Relaxed structures from a DFT study of P on Si's site at the Si core of the basal 30° Shockley partial in SiC (P63mc)

They can include metastable forms and reference structures, such as a clean host or a free molecule. Learned potentials proposed many of the starting structures, and made any amorphous part.

The defect in the perfect supercell (C448PSi447, charge -1), relaxed in r2SCAN:
896
Lattice="18.6574 -20.1532 -1.5388 18.6574 20.1532 1.5388 0 0 12.3107" pbc="T T T"
Si 17.766 -17.637 0.001
C 17.767 -15.744 -0.003
Si 15.989 -15.116 -0.002
Si 21.32 -15.117 -0.003
C 15.991 -13.229 0.001
C 21.321 -13.229 0
Si 14.214 -12.596 0.001
Si 19.545 -12.597 0.001
Si 24.876 -12.596 0.001
C 14.216 -10.702 0.003
C 19.547 -10.703 0.003
C 24.878 -10.702 0.003
Si 10.662 -10.078 0.002
Si 15.992 -10.078 0.002
Si 21.323 -10.078 0.003
Si 26.654 -10.078 0.003
C 10.66 -8.189 0
C 15.991 -8.19 0.001
C 21.322 -8.19 0.001
C 26.653 -8.189 0.002
Si 7.106 -7.558 -0.001
Si 12.437 -7.558 0
Si 17.768 -7.559 0
Si 23.099 -7.559 0.001
Si 28.43 -7.559 0.001
C 7.1 -5.662 -0.004
C 12.434 -5.663 -0.003
C 17.766 -5.664 -0.002
C 23.098 -5.664 -0.001
C 28.429 -5.664 -0.002
Si 5.325 -5.039 -0.007
Si 10.658 -5.039 -0.003
Si 15.989 -5.04 -0.002
Si 21.321 -5.04 -0.001
Si 26.651 -5.04 -0.001
Si 31.98 -5.04 -0.002
C 5.317 -3.15 0.004
C 10.659 -3.151 -0.002
C 15.991 -3.151 0
C 21.322 -3.151 0.001
C 26.653 -3.151 0.002
C 31.984 -3.151 0.003
Si 3.551 -2.511 -0.016
Si 8.883 -2.519 -0.001
Si 14.214 -2.52 -0.001
Si 19.545 -2.52 0.001
Si 24.876 -2.52 0.002
Si 30.205 -2.52 0.003
C 3.557 -0.625 0.004
C 8.885 -0.625 0.003
C 14.216 -0.626 0.002
C 19.546 -0.626 0.002
C 24.878 -0.626 0.004
C 30.21 -0.625 0.006
C 35.54 -0.625 0.01
Si 5.338 0.002 0.003
Si 10.663 -0.001 0.002
Si 15.992 -0.002 0.002
Si 21.323 -0.002 0.003
Si 26.654 -0.001 0.004
Si 31.984 0.001 0.006
C 18.661 -18.279 1.534
Si 20.435 -17.637 1.541
C 15.101 -15.74 1.537
C 20.431 -15.745 1.535
Si 18.655 -15.117 1.536
C 13.326 -13.228 1.54
C 18.657 -13.229 1.539
C 23.987 -13.229 1.538
Si 16.88 -12.597 1.54
Si 22.211 -12.597 1.539
C 11.55 -10.702 1.541
C 16.881 -10.703 1.542
C 22.212 -10.703 1.542
Si 13.327 -10.078 1.541
Si 18.658 -10.078 1.541
Si 23.989 -10.078 1.542
C 7.994 -8.188 1.538
C 13.326 -8.189 1.539
C 18.657 -8.19 1.54
C 23.988 -8.19 1.54
C 29.319 -8.189 1.541
Si 9.771 -7.558 1.538
Si 15.102 -7.558 1.539
Si 20.433 -7.559 1.54
Si 25.764 -7.558 1.54
C 9.767 -5.663 1.535
C 15.1 -5.664 1.536
C 20.432 -5.664 1.538
C 25.763 -5.664 1.538
C 31.093 -5.664 1.537
Si 7.992 -5.039 1.534
Si 13.324 -5.04 1.536
Si 18.655 -5.04 1.537
Si 23.986 -5.04 1.538
Si 29.316 -5.04 1.538
C 7.991 -3.15 1.536
C 13.325 -3.151 1.538
C 18.656 -3.151 1.539
C 23.987 -3.151 1.54
C 29.319 -3.151 1.541
Si 6.217 -2.517 1.537
Si 11.549 -2.52 1.538
Si 16.88 -2.52 1.539
Si 22.211 -2.52 1.54
Si 27.541 -2.52 1.542
Si 32.865 -2.519 1.542
C 0.892 -0.69 1.548
C 6.22 -0.625 1.543
C 11.55 -0.625 1.541
C 16.881 -0.626 1.541
C 22.212 -0.626 1.542
C 27.544 -0.625 1.544
C 32.875 -0.625 1.546
Si 2.685 -0.007 1.545
Si 8 0 1.542
Si 13.327 -0.001 1.54
Si 18.658 -0.002 1.541
Si 23.989 -0.002 1.542
Si 29.319 -0.001 1.544
Si 34.646 0.006 1.546
C 2.658 1.874 1.54
C 7.996 1.888 1.539
C 13.326 1.887 1.539
C 18.657 1.887 1.539
C 23.988 1.887 1.541
C 29.318 1.887 1.542
C 34.648 1.888 1.542
Si 4.442 2.515 1.538
Si 9.773 2.519 1.538
Si 15.103 2.518 1.539
Si 20.434 2.518 1.54
Si 25.764 2.518 1.541
Si 31.093 2.519 1.541
C 4.437 4.409 1.536
C 9.771 4.413 1.536
C 15.102 4.413 1.537
C 20.432 4.413 1.537
C 25.763 4.413 1.538
C 31.093 4.413 1.538
Si 7.994 5.038 1.536
Si 13.325 5.037 1.537
Si 18.655 5.036 1.537
Si 23.986 5.036 1.538
Si 29.316 5.037 1.538
C 7.995 6.926 1.539
C 13.326 6.926 1.539
C 18.657 6.925 1.539
C 23.987 6.925 1.539
C 29.317 6.926 1.54
Si 11.55 7.557 1.54
Si 16.88 7.556 1.54
Si 22.211 7.555 1.54
Si 27.541 7.557 1.54
C 11.551 9.451 1.542
C 16.882 9.451 1.542
C 22.212 9.451 1.542
C 27.542 9.452 1.541
Si 13.328 10.075 1.542
Si 18.658 10.072 1.542
Si 23.988 10.075 1.542
C 13.327 11.964 1.541
C 18.657 11.963 1.54
C 23.986 11.966 1.539
Si 15.102 12.593 1.539
Si 20.434 12.587 1.536
C 15.101 14.489 1.535
C 20.43 14.487 1.531
Si 18.659 15.096 1.543
C 18.687 17.02 1.591
Si 16.869 17.643 1.554
Si 17.768 -17.638 3.079
C 17.768 -15.745 3.073
Si 15.99 -15.117 3.076
Si 21.321 -15.116 3.075
C 15.992 -13.229 3.078
C 21.321 -13.229 3.077
Si 14.214 -12.596 3.079
Si 19.545 -12.597 3.078
Si 24.876 -12.596 3.078
C 14.216 -10.702 3.08
C 19.546 -10.703 3.08
C 24.877 -10.702 3.081
Si 10.662 -10.078 3.08
Si 15.992 -10.078 3.08
Si 21.323 -10.078 3.08
Si 26.654 -10.078 3.081
C 10.66 -8.189 3.077
C 15.991 -8.19 3.078
C 21.322 -8.19 3.079
C 26.653 -8.189 3.079
Si 7.106 -7.558 3.076
Si 12.437 -7.558 3.077
Si 17.768 -7.559 3.078
Si 23.099 -7.559 3.079
Si 28.43 -7.559 3.079
C 7.1 -5.662 3.072
C 12.434 -5.663 3.074
C 17.766 -5.664 3.076
C 23.098 -5.664 3.077
C 28.429 -5.664 3.076
Si 5.325 -5.04 3.074
Si 10.658 -5.039 3.074
Si 15.989 -5.04 3.076
Si 21.321 -5.04 3.077
Si 26.651 -5.04 3.077
Si 31.98 -5.04 3.076
C 5.316 -3.15 3.068
C 10.658 -3.151 3.076
C 15.991 -3.151 3.077
C 21.322 -3.151 3.079
C 26.653 -3.151 3.08
C 31.984 -3.151 3.08
Si 3.549 -2.51 3.093
Si 8.883 -2.519 3.076
Si 14.214 -2.52 3.077
Si 19.545 -2.52 3.078
Si 24.876 -2.52 3.08
Si 30.205 -2.52 3.081
C 3.557 -0.625 3.087
C 8.885 -0.625 3.081
C 14.216 -0.626 3.08
C 19.546 -0.626 3.08
C 24.878 -0.626 3.081
C 30.209 -0.625 3.083
C 35.539 -0.625 3.085
Si 5.338 0.002 3.083
Si 10.663 -0.001 3.08
Si 15.992 -0.002 3.079
Si 21.323 -0.002 3.08
Si 26.654 -0.001 3.082
Si 31.984 0.001 3.084
C 5.33 1.887 3.078
C 10.661 1.887 3.077
C 15.992 1.887 3.078
C 21.322 1.887 3.079
C 26.653 1.887 3.08
C 31.983 1.888 3.081
Si 7.109 2.52 3.077
Si 12.438 2.518 3.077
Si 17.768 2.518 3.078
Si 23.099 2.517 3.079
Si 28.429 2.518 3.08
Si 33.758 2.52 3.08
C 7.105 4.413 3.074
C 12.436 4.413 3.075
C 17.767 4.413 3.076
C 23.098 4.413 3.076
C 28.428 4.413 3.077
Si 5.328 5.037 3.075
Si 10.66 5.037 3.075
Si 15.99 5.036 3.076
Si 21.321 5.036 3.076
Si 26.651 5.037 3.077
Si 31.981 5.038 3.077
C 10.661 6.926 3.078
C 15.991 6.926 3.078
C 21.322 6.925 3.078
C 26.652 6.926 3.078
Si 8.884 7.557 3.078
Si 14.214 7.556 3.079
Si 19.545 7.555 3.078
Si 24.876 7.556 3.079
Si 30.206 7.557 3.079
C 8.886 9.451 3.081
C 14.216 9.451 3.081
C 19.547 9.451 3.081
C 24.877 9.452 3.08
Si 10.662 10.075 3.081
Si 15.992 10.073 3.081
Si 21.324 10.072 3.08
Si 26.654 10.076 3.08
C 15.991 11.964 3.079
C 21.321 11.964 3.078
Si 12.437 12.595 3.079
Si 17.766 12.587 3.077
Si 23.096 12.595 3.076
C 17.764 14.487 3.072
C 23.087 14.5 3.072
Si 15.984 15.11 3.075
Si 21.309 15.097 3.071
C 15.989 17.001 3.08
C 21.262 17.021 3.075
P 19.547 17.631 3.081
C 18.658 -18.266 4.618
Si 20.435 -17.633 4.618
C 15.102 -15.74 4.614
C 20.432 -15.74 4.613
Si 18.655 -15.117 4.614
C 13.326 -13.228 4.617
C 18.656 -13.229 4.617
C 23.987 -13.227 4.616
Si 16.88 -12.596 4.618
Si 22.211 -12.596 4.617
C 11.55 -10.702 4.619
C 16.881 -10.703 4.619
C 22.212 -10.702 4.619
Si 13.327 -10.078 4.619
Si 18.658 -10.078 4.619
Si 23.989 -10.078 4.619
C 7.994 -8.189 4.615
C 13.326 -8.189 4.617
C 18.657 -8.19 4.617
C 23.988 -8.19 4.618
C 29.319 -8.189 4.618
Si 9.771 -7.558 4.615
Si 15.102 -7.559 4.617
Si 20.433 -7.559 4.617
Si 25.764 -7.558 4.618
C 9.768 -5.663 4.612
C 15.1 -5.664 4.614
C 20.432 -5.664 4.615
C 25.763 -5.664 4.616
C 31.094 -5.663 4.614
Si 7.992 -5.039 4.612
Si 13.324 -5.04 4.614
Si 18.655 -5.04 4.615
Si 23.986 -5.04 4.616
Si 29.317 -5.039 4.616
C 7.99 -3.151 4.612
C 13.325 -3.151 4.615
C 18.656 -3.151 4.617
C 23.988 -3.151 4.618
C 29.319 -3.151 4.619
Si 6.215 -2.518 4.615
Si 11.548 -2.52 4.615
Si 16.88 -2.52 4.617
Si 22.211 -2.52 4.618
Si 27.541 -2.52 4.619
Si 32.873 -2.518 4.617
C 0.894 -0.625 4.626
C 6.22 -0.625 4.621
C 11.55 -0.625 4.619
C 16.881 -0.626 4.619
C 22.212 -0.626 4.62
C 27.544 -0.625 4.621
C 32.875 -0.625 4.623
Si 2.671 0.006 4.627
Si 7.999 0 4.619
Si 13.327 -0.001 4.618
Si 18.658 -0.002 4.619
Si 23.989 -0.002 4.62
Si 29.319 -0.001 4.622
Si 34.647 0.002 4.627
C 2.666 1.888 4.618
C 7.996 1.888 4.616
C 13.326 1.887 4.616
C 18.657 1.887 4.617
C 23.988 1.887 4.618
C 29.318 1.887 4.62
C 34.65 1.887 4.619
Si 4.444 2.52 4.617
Si 9.773 2.519 4.616
Si 15.103 2.518 4.616
Si 20.434 2.518 4.617
Si 25.764 2.518 4.618
Si 31.094 2.519 4.619
C 4.44 4.413 4.613
C 9.771 4.413 4.614
C 15.102 4.413 4.614
C 20.432 4.413 4.615
C 25.763 4.413 4.616
C 31.093 4.413 4.615
Si 7.994 5.038 4.614
Si 13.325 5.037 4.614
Si 18.655 5.036 4.615
Si 23.986 5.036 4.615
Si 29.316 5.037 4.616
C 7.995 6.926 4.617
C 13.326 6.926 4.617
C 18.657 6.925 4.617
C 23.987 6.925 4.617
C 29.317 6.926 4.617
Si 11.55 7.557 4.617
Si 16.88 7.556 4.617
Si 22.211 7.555 4.617
Si 27.541 7.557 4.617
C 11.551 9.451 4.62
C 16.882 9.451 4.62
C 22.212 9.451 4.62
C 27.542 9.452 4.619
Si 13.328 10.075 4.62
Si 18.658 10.072 4.62
Si 23.988 10.075 4.618
C 13.327 11.964 4.618
C 18.657 11.964 4.617
C 23.986 11.966 4.615
Si 15.102 12.594 4.617
Si 20.434 12.587 4.616
C 15.101 14.49 4.612
C 20.43 14.488 4.611
Si 18.658 15.097 4.603
C 18.684 17.021 4.566
Si 16.867 17.642 4.609
Si 18.651 20.146 4.638
C 17.77 14.501 6.144
C 23.095 14.49 6.15
Si 15.989 15.114 6.15
Si 17.767 -17.633 6.157
C 17.767 -15.741 6.153
Si 15.99 -15.115 6.154
Si 21.321 -15.115 6.153
C 15.991 -13.228 6.156
C 21.322 -13.228 6.156
Si 14.214 -12.596 6.157
Si 19.545 -12.597 6.156
Si 24.876 -12.596 6.156
C 14.215 -10.702 6.158
C 19.546 -10.703 6.158
C 24.878 -10.702 6.158
Si 10.661 -10.078 6.157
Si 15.992 -10.078 6.158
Si 21.323 -10.078 6.158
Si 26.655 -10.078 6.158
C 10.66 -8.189 6.155
C 15.991 -8.19 6.156
C 21.322 -8.19 6.157
C 26.653 -8.189 6.157
Si 7.107 -7.559 6.154
Si 12.437 -7.558 6.155
Si 17.768 -7.559 6.156
Si 23.099 -7.559 6.156
Si 28.43 -7.558 6.157
C 7.103 -5.663 6.15
C 12.434 -5.664 6.152
C 17.766 -5.664 6.154
C 23.098 -5.664 6.154
C 28.429 -5.663 6.154
Si 5.328 -5.04 6.151
Si 10.658 -5.04 6.152
Si 15.989 -5.04 6.153
Si 21.321 -5.04 6.154
Si 26.652 -5.04 6.155
Si 31.983 -5.039 6.153
C 5.329 -3.151 6.153
C 10.658 -3.151 6.153
C 15.99 -3.151 6.155
C 21.322 -3.151 6.156
C 26.654 -3.151 6.158
C 31.988 -3.15 6.157
Si 3.557 -2.519 6.16
Si 8.882 -2.52 6.153
Si 14.214 -2.52 6.155
Si 19.545 -2.52 6.156
Si 24.876 -2.52 6.157
Si 30.208 -2.52 6.158
C 3.556 -0.625 6.162
C 8.885 -0.626 6.158
C 14.215 -0.626 6.157
C 19.546 -0.626 6.158
C 24.878 -0.626 6.159
C 30.21 -0.625 6.161
C 35.541 -0.624 6.163
Si 0 0.002 6.166
Si 5.334 0.001 6.16
Si 10.662 -0.001 6.157
Si 15.992 -0.002 6.157
Si 21.323 -0.002 6.158
Si 26.654 -0.001 6.16
Si 31.985 0 6.162
C 5.331 1.888 6.156
C 10.661 1.887 6.155
C 15.992 1.887 6.156
C 21.322 1.887 6.157
C 26.653 1.887 6.158
C 31.984 1.888 6.158
Si 7.109 2.519 6.155
Si 12.438 2.518 6.155
Si 17.768 2.518 6.156
Si 23.099 2.517 6.157
Si 28.429 2.518 6.158
Si 33.76 2.519 6.158
C 7.105 4.413 6.152
C 12.436 4.413 6.153
C 17.767 4.413 6.154
C 23.098 4.413 6.154
C 28.428 4.413 6.154
Si 5.329 5.038 6.153
Si 10.66 5.037 6.153
Si 15.99 5.037 6.154
Si 21.321 5.036 6.154
Si 26.651 5.037 6.155
Si 31.982 5.037 6.154
C 10.661 6.926 6.155
C 15.991 6.926 6.156
C 21.322 6.925 6.156
C 26.652 6.926 6.156
Si 8.884 7.557 6.156
Si 14.215 7.557 6.156
Si 19.545 7.556 6.156
Si 24.876 7.557 6.156
Si 30.206 7.557 6.156
C 8.886 9.451 6.159
C 14.217 9.452 6.159
C 19.547 9.451 6.159
C 24.877 9.452 6.157
Si 10.662 10.076 6.159
Si 15.993 10.076 6.159
Si 21.324 10.073 6.158
Si 26.653 10.075 6.157
C 15.994 11.967 6.156
C 21.322 11.964 6.155
Si 12.437 12.595 6.157
Si 17.769 12.596 6.153
Si 23.099 12.593 6.155
Si 21.322 15.11 6.154
C 16.003 17.003 6.151
C 21.322 17.001 6.156
Si 19.561 17.643 6.163
C 18.658 -18.266 7.697
Si 20.435 -17.632 7.694
C 15.102 -15.74 7.692
C 20.432 -15.74 7.691
Si 18.655 -15.116 7.692
C 13.326 -13.228 7.695
C 18.656 -13.229 7.695
C 23.987 -13.227 7.694
Si 16.88 -12.597 7.695
Si 22.211 -12.596 7.695
C 11.55 -10.702 7.697
C 16.881 -10.703 7.697
C 22.212 -10.702 7.697
Si 13.327 -10.078 7.696
Si 18.658 -10.078 7.697
Si 23.989 -10.078 7.697
C 7.995 -8.189 7.694
C 13.325 -8.189 7.694
C 18.657 -8.19 7.695
C 23.988 -8.19 7.696
C 29.319 -8.189 7.696
Si 9.772 -7.558 7.693
Si 15.102 -7.558 7.694
Si 20.433 -7.559 7.695
Si 25.764 -7.558 7.695
C 9.769 -5.664 7.69
C 15.1 -5.664 7.692
C 20.432 -5.664 7.693
C 25.763 -5.664 7.693
C 31.096 -5.663 7.692
Si 7.993 -5.04 7.69
Si 13.323 -5.04 7.691
Si 18.655 -5.04 7.693
Si 23.986 -5.04 7.694
Si 29.318 -5.039 7.693
C 7.994 -3.151 7.692
C 13.324 -3.151 7.693
C 18.656 -3.151 7.694
C 23.987 -3.151 7.696
C 29.321 -3.151 7.697
Si 6.221 -2.519 7.693
Si 11.548 -2.52 7.693
Si 16.879 -2.52 7.694
Si 22.211 -2.52 7.696
Si 27.543 -2.52 7.697
Si 32.874 -2.519 7.697
C 0.892 -0.625 7.702
C 6.221 -0.625 7.698
C 11.55 -0.625 7.696
C 16.881 -0.626 7.696
C 22.212 -0.626 7.697
C 27.544 -0.625 7.699
C 32.876 -0.625 7.701
Si 2.669 0.002 7.7
Si 7.998 0 7.697
Si 13.327 -0.001 7.696
Si 18.658 -0.002 7.696
Si 23.989 -0.002 7.698
Si 29.32 -0.001 7.699
Si 34.65 0.001 7.701
C 2.666 1.888 7.695
C 7.996 1.888 7.694
C 13.326 1.887 7.694
C 18.657 1.887 7.695
C 23.988 1.887 7.696
C 29.319 1.887 7.697
C 34.65 1.888 7.697
Si 4.443 2.52 7.694
Si 9.773 2.519 7.694
Si 15.103 2.518 7.694
Si 20.434 2.518 7.695
Si 25.764 2.518 7.696
Si 31.095 2.519 7.697
C 4.44 4.413 7.691
C 9.771 4.413 7.691
C 15.102 4.413 7.692
C 20.432 4.413 7.693
C 25.763 4.413 7.693
C 31.094 4.413 7.693
Si 7.995 5.038 7.692
Si 13.325 5.037 7.692
Si 18.655 5.036 7.693
Si 23.986 5.036 7.693
Si 29.316 5.037 7.694
C 7.995 6.926 7.694
C 13.326 6.926 7.694
C 18.657 6.926 7.694
C 23.987 6.926 7.694
C 29.318 6.926 7.695
Si 11.55 7.557 7.695
Si 16.88 7.557 7.695
Si 22.211 7.556 7.695
Si 27.541 7.557 7.695
C 11.552 9.452 7.698
C 16.882 9.452 7.698
C 22.212 9.451 7.697
C 27.542 9.452 7.696
Si 13.328 10.076 7.697
Si 18.658 10.075 7.697
Si 23.989 10.074 7.696
C 13.328 11.965 7.696
C 18.657 11.967 7.694
C 23.987 11.964 7.694
Si 15.103 12.596 7.695
Si 20.434 12.593 7.694
C 15.104 14.492 7.689
C 20.431 14.49 7.688
Si 18.657 15.113 7.69
C 18.657 17.003 7.685
Si 16.88 17.636 7.696
Si 17.768 -17.638 9.234
C 17.767 -15.744 9.232
Si 15.99 -15.117 9.232
Si 21.321 -15.116 9.23
C 15.991 -13.229 9.234
C 21.322 -13.229 9.234
Si 14.214 -12.596 9.234
Si 19.545 -12.597 9.234
Si 24.876 -12.596 9.234
C 14.216 -10.702 9.236
C 19.546 -10.703 9.236
C 24.878 -10.702 9.236
Si 10.661 -10.078 9.235
Si 15.992 -10.078 9.235
Si 21.323 -10.078 9.236
Si 26.655 -10.078 9.236
C 10.66 -8.189 9.233
C 15.991 -8.19 9.234
C 21.322 -8.19 9.234
C 26.653 -8.189 9.235
Si 7.107 -7.559 9.232
Si 12.437 -7.558 9.233
Si 17.768 -7.559 9.233
Si 23.099 -7.559 9.234
Si 28.43 -7.558 9.234
C 7.103 -5.664 9.228
C 12.434 -5.664 9.23
C 17.766 -5.664 9.231
C 23.098 -5.664 9.232
C 28.429 -5.664 9.231
Si 5.329 -5.04 9.227
Si 10.658 -5.039 9.23
Si 15.989 -5.04 9.231
Si 21.321 -5.04 9.232
Si 26.652 -5.04 9.232
Si 31.983 -5.04 9.232
C 5.329 -3.151 9.231
C 10.658 -3.151 9.232
C 15.99 -3.151 9.232
C 21.322 -3.151 9.234
C 26.654 -3.151 9.235
C 31.99 -3.151 9.238
Si 3.557 -2.519 9.229
Si 8.883 -2.52 9.232
Si 14.214 -2.52 9.232
Si 19.545 -2.52 9.234
Si 24.876 -2.52 9.235
Si 30.209 -2.52 9.237
C 3.556 -0.625 9.239
C 8.885 -0.626 9.236
C 14.216 -0.626 9.235
C 19.546 -0.626 9.235
C 24.878 -0.626 9.237
C 30.21 -0.625 9.239
C 35.542 -0.625 9.241
Si 0.001 0.002 9.236
Si 5.334 0.001 9.236
Si 10.662 -0.001 9.235
Si 15.992 -0.002 9.235
Si 21.323 -0.002 9.236
Si 26.654 -0.001 9.237
Si 31.985 0 9.239
C 5.331 1.888 9.233
C 10.661 1.887 9.233
C 15.992 1.887 9.233
C 21.322 1.887 9.234
C 26.653 1.887 9.235
C 31.984 1.888 9.237
Si 7.109 2.52 9.232
Si 12.438 2.518 9.232
Si 17.768 2.518 9.233
Si 23.099 2.518 9.234
Si 28.429 2.518 9.235
Si 33.76 2.519 9.235
C 7.105 4.413 9.23
C 12.436 4.413 9.23
C 17.767 4.413 9.231
C 23.098 4.413 9.232
C 28.428 4.413 9.232
Si 5.329 5.038 9.23
Si 10.66 5.037 9.231
Si 15.99 5.037 9.231
Si 21.321 5.036 9.232
Si 26.651 5.037 9.232
Si 31.982 5.037 9.232
C 10.661 6.926 9.233
C 15.992 6.926 9.233
C 21.322 6.926 9.233
C 26.652 6.926 9.234
Si 8.884 7.557 9.234
Si 14.215 7.557 9.234
Si 19.545 7.557 9.234
Si 24.876 7.556 9.234
Si 30.206 7.557 9.234
C 8.886 9.451 9.236
C 14.217 9.452 9.237
C 19.546 9.452 9.236
C 24.877 9.451 9.236
Si 10.662 10.076 9.236
Si 15.993 10.076 9.236
Si 21.323 10.074 9.236
Si 26.654 10.075 9.235
C 15.993 11.966 9.234
C 21.322 11.964 9.233
Si 12.438 12.595 9.234
Si 17.768 12.595 9.233
Si 23.099 12.594 9.232
C 17.768 14.492 9.228
C 23.096 14.489 9.227
Si 15.991 15.115 9.23
Si 21.322 15.112 9.228
C 15.995 17.004 9.235
C 21.321 17.002 9.232
Si 19.549 17.636 9.235
C 18.661 -18.278 10.78
Si 20.435 -17.636 10.771
C 15.101 -15.74 10.77
C 20.431 -15.744 10.769
Si 18.655 -15.117 10.77
C 13.326 -13.228 10.773
C 18.657 -13.229 10.773
C 23.987 -13.229 10.772
Si 16.88 -12.597 10.773
Si 22.211 -12.597 10.773
C 11.55 -10.702 10.774
C 16.881 -10.703 10.775
C 22.212 -10.703 10.775
Si 13.327 -10.078 10.774
Si 18.658 -10.078 10.774
Si 23.989 -10.078 10.775
C 7.994 -8.189 10.772
C 13.325 -8.189 10.772
C 18.657 -8.19 10.773
C 23.988 -8.19 10.773
C 29.319 -8.189 10.774
Si 9.771 -7.558 10.771
Si 15.102 -7.559 10.772
Si 20.433 -7.559 10.773
Si 25.764 -7.558 10.773
C 9.768 -5.663 10.768
C 15.1 -5.664 10.77
C 20.432 -5.664 10.771
C 25.763 -5.664 10.771
C 31.094 -5.663 10.769
Si 7.992 -5.039 10.768
Si 13.324 -5.04 10.769
Si 18.655 -5.04 10.77
Si 23.986 -5.04 10.771
Si 29.317 -5.04 10.771
C 7.991 -3.151 10.772
C 13.325 -3.151 10.771
C 18.656 -3.151 10.772
C 23.987 -3.151 10.773
C 29.319 -3.151 10.774
Si 6.216 -2.518 10.771
Si 11.549 -2.52 10.771
Si 16.879 -2.52 10.772
Si 22.211 -2.52 10.773
Si 27.542 -2.52 10.774
Si 32.875 -2.518 10.778
C 0.894 -0.625 10.779
C 6.22 -0.625 10.776
C 11.55 -0.625 10.774
C 16.881 -0.626 10.774
C 22.212 -0.626 10.775
C 27.544 -0.625 10.777
C 32.876 -0.625 10.779
Si 2.671 0.006 10.773
Si 7.999 0 10.774
Si 13.327 -0.001 10.774
Si 18.658 -0.002 10.774
Si 23.989 -0.002 10.775
Si 29.32 -0.001 10.777
Si 34.648 0.002 10.775
C 2.666 1.889 10.772
C 7.996 1.888 10.772
C 13.326 1.887 10.772
C 18.657 1.887 10.773
C 23.988 1.887 10.774
C 29.319 1.887 10.775
C 34.65 1.887 10.776
Si 4.444 2.521 10.77
Si 9.773 2.519 10.771
Si 15.103 2.518 10.772
Si 20.434 2.518 10.773
Si 25.764 2.518 10.774
Si 31.094 2.519 10.774
C 4.44 4.413 10.768
C 9.771 4.413 10.769
C 15.102 4.413 10.77
C 20.432 4.413 10.77
C 25.763 4.413 10.771
C 31.093 4.413 10.771
Si 7.994 5.038 10.769
Si 13.325 5.037 10.77
Si 18.655 5.036 10.77
Si 23.986 5.036 10.771
Si 29.316 5.037 10.771
C 7.995 6.926 10.772
C 13.326 6.926 10.772
C 18.657 6.926 10.772
C 23.987 6.926 10.772
C 29.317 6.926 10.773
Si 11.55 7.557 10.773
Si 16.88 7.556 10.773
Si 22.211 7.556 10.772
Si 27.541 7.557 10.773
C 11.552 9.452 10.775
C 16.882 9.452 10.775
C 22.212 9.451 10.775
C 27.542 9.452 10.774
Si 13.328 10.075 10.775
Si 18.658 10.075 10.775
Si 23.989 10.074 10.774
C 13.328 11.965 10.774
C 18.657 11.967 10.773
C 23.987 11.964 10.771
Si 15.104 12.595 10.772
Si 20.434 12.593 10.77
C 15.104 14.492 10.769
C 20.431 14.489 10.766
Si 18.657 15.113 10.768
C 18.658 17.003 10.783
Si 16.881 17.636 10.775
C 5.33 1.887 12.311
C 10.661 1.888 12.31
C 15.992 1.887 12.311
C 21.322 1.887 12.312
C 26.653 1.887 12.313
C 31.983 1.888 12.314
Si 7.109 2.519 12.31
Si 12.438 2.518 12.31
Si 17.768 2.518 12.311
Si 23.099 2.517 12.312
Si 28.429 2.518 12.313
Si 33.758 2.52 12.312
C 7.105 4.413 12.308
C 12.436 4.413 12.308
C 17.767 4.413 12.309
C 23.098 4.413 12.309
C 28.428 4.413 12.31
Si 5.328 5.037 12.308
Si 10.66 5.037 12.308
Si 15.99 5.037 12.309
Si 21.321 5.036 12.309
Si 26.651 5.037 12.31
Si 31.981 5.038 12.31
C 10.661 6.926 12.311
C 15.991 6.926 12.311
C 21.322 6.925 12.311
C 26.652 6.926 12.311
Si 8.884 7.557 12.311
Si 14.215 7.557 12.311
Si 19.545 7.556 12.311
Si 24.876 7.557 12.312
Si 30.206 7.557 12.312
C 8.886 9.451 12.314
C 14.217 9.452 12.314
C 19.547 9.451 12.314
C 24.877 9.452 12.314
Si 10.662 10.075 12.314
Si 15.993 10.075 12.314
Si 21.323 10.073 12.313
Si 26.653 10.075 12.313
C 15.994 11.967 12.312
C 21.323 11.964 12.31
Si 12.437 12.595 12.312
Si 17.769 12.595 12.312
Si 23.099 12.593 12.309
C 17.77 14.499 12.311
C 23.095 14.489 12.304
Si 15.99 15.113 12.31
Si 21.322 15.11 12.302
C 16.005 17.003 12.32
C 21.323 17 12.307
Si 19.562 17.643 12.307
Si 18.651 20.147 13.842
